Relaxed structures from a DFT study of gaseous Mg(NH2)(NEt2); name: amido(diethylamido)magnesium

They can include metastable forms and fragments. An ion may have rearranged or come apart. Learned potentials proposed many of the starting structures.

The neutral form of Mg(NH2)(NEt2) (4 C, 12 H, 1 Mg and 2 N atoms, singlet), relaxed in ωB97X-D3(BJ):
19
pbc="F F F"
Mg -0.888 -0.822 0.718
N -2.081 -1.926 1.686
H -1.878 -2.836 2.074
H -3.043 -1.718 1.912
C 0.978 1.246 1.889
C 1.179 1.257 0.378
N 0.314 0.29 -0.254
C 0.445 0.244 -1.691
C -0.498 -0.799 -2.281
H -0.067 1.498 2.149
H 1.624 1.973 2.404
H 1.211 0.25 2.311
H 2.249 1.05 0.156
H 0.988 2.284 -0.003
H 0.222 1.232 -2.151
H 1.487 0.001 -1.996
H -1.55 -0.559 -2.041
H -0.27 -1.805 -1.882
H -0.422 -0.861 -3.377

The cation of Mg(NH2)(NEt2) (4 C, 12 H, 1 Mg and 2 N atoms, charge +1, doublet), relaxed in ωB97X-D3(BJ):
19
pbc="F F F"
Mg -0.915 -0.85 0.752
N -2.07 -1.93 1.716
H -2.165 -1.957 2.722
H -2.724 -2.6 1.336
C 1.005 1.147 1.896
C 1.231 1.257 0.395
N 0.366 0.341 -0.308
C 0.427 0.286 -1.747
C -0.565 -0.736 -2.283
H -0.034 1.412 2.166
H 1.654 1.838 2.452
H 1.241 0.132 2.264
H 2.279 1.034 0.116
H 1.036 2.281 0.02
H 0.232 1.302 -2.144
H 1.468 0.05 -2.044
H -1.602 -0.466 -2.016
H -0.334 -1.751 -1.912
H -0.529 -0.79 -3.381

The anion of Mg(NH2)(NEt2) (4 C, 12 H, 1 Mg and 2 N atoms, charge -1, doublet), relaxed in ωB97X-D3(BJ):
19
pbc="F F F"
Mg -1.938 -0.298 -0.656
N -2.991 1.345 -0.823
H -2.683 2.309 -0.783
H -3.983 1.355 -1.024
C 0.294 2.001 -0.232
C 0.93 0.63 -0.02
N 0.001 -0.446 -0.249
C 0.645 -1.736 -0.186
C 1.088 -2.188 1.218
H 1.025 2.812 -0.066
H -0.55 2.149 0.462
H -0.103 2.093 -1.256
H 1.817 0.542 -0.699
H 1.364 0.618 1.009
H -0.051 -2.501 -0.579
H 1.543 -1.771 -0.853
H 1.83 -1.499 1.655
H 0.218 -2.22 1.895
H 1.544 -3.195 1.188
